Crystal record: Sr2AgGa3 (P-6m2)

Sr2AgGa3 was modelled from Sr2PdGa3 (P-6m2; itself a constructed crystal) by replacing Pd by Ag.

Our DFT code relaxed the cell in r2SCAN, with our DFT code's soft PAW datasets, plane waves to 500 eV, Gaussian smearing of 0.1 eV. A copy was also relaxed with PBEsol (our DFT code).

Computing times, on virtual CPUs of a shared AMD EPYC server
Method | k-points | One run
r2SCAN (our DFT code) | 10×10×4 | 53 s on 1 CPU
PBEsol (our DFT code) | 10×10×4 | 26 s on 1 CPU
MS2 (GPAW) | 10×10×4 | not given
MS-PBEl (VASP) | 10×10×4 | not given
HSE06 (our DFT code) | 8×8×3 | 38 s on 4 CPUs
One run is the wall time to compute the 6-atom cell from scratch, at fixed geometry with those k-points, plus any analysis of its bands, orbitals and charges, which differs between methods.

The plasma energy is the unscreened one, from the bands' slopes on the Fermi surface, which was sampled on a fine grid of its own, and not on the k-mesh. It is not the plasmon's energy, which is shifted by transitions between bands. Among metals that have been measured, Drude fits to optical data mostly come within 10% of such values for simple and noble metals. They are up to about 40% lower for transition metals and their compounds, and lower still for strongly correlated ones. The mean over directions is a root mean square. The resistivity is only the part that phonons cause in a perfect, ordered crystal, by the Boltzmann equation with harmonic phonons and no thermal expansion. In tests, half of 74 compounds measured 1.1 to 2 times r2SCAN's value, or 1.2 to 2.1 times PBEsol's, in part from their defects. A quarter measured more, carbides often several times as much, and a few about a third less than was computed. With a mean free path under about 3 nm a real metal's resistivity begins to saturate. That is left out, and may be why PBEsol puts titanium's and vanadium's about 25% high. Vanadium's is 60% high in r2SCAN, which makes its coupling too strong. The mean over directions is the inverse of the mean conductivity, and is near a polycrystal's value.

Property | Method and value
Formation energy (eV/atom) | r2SCAN gives −0.461, PBEsol gives −0.416
Volume per atom (Å³) | r2SCAN gives 25.92, PBEsol gives 24.93
Resistivity from phonons at 300 K (mean over directions), in μΩ cm | r2SCAN gives 51.2, PBEsol gives 45.8
Drude plasma energy (mean over directions), in eV | r2SCAN gives 4.54, PBEsol gives 4.55

It has no band gap in r2SCAN. It has none in HSE06 either.

At 0 K, r2SCAN finds no imaginary vibration in a supercell of 192 atoms, though the machine-learned potential SevenNet-0 finds a vibration that is very soft or unstable.

The crystal is hexagonal (P-6m2). Its primitive cell in POSCAR format:
Sr2AgGa3
1.0
4.4584 0 0
-2.2292 3.8611 0
0 0 9.0329
Ga Sr Ag
3 2 1
Direct
0.3333 0.6667 0.5
0.6667 0.3333 0
0.6667 0.3333 0.5
0 0 0.2475
0 0 0.7525
0.3333 0.6667 0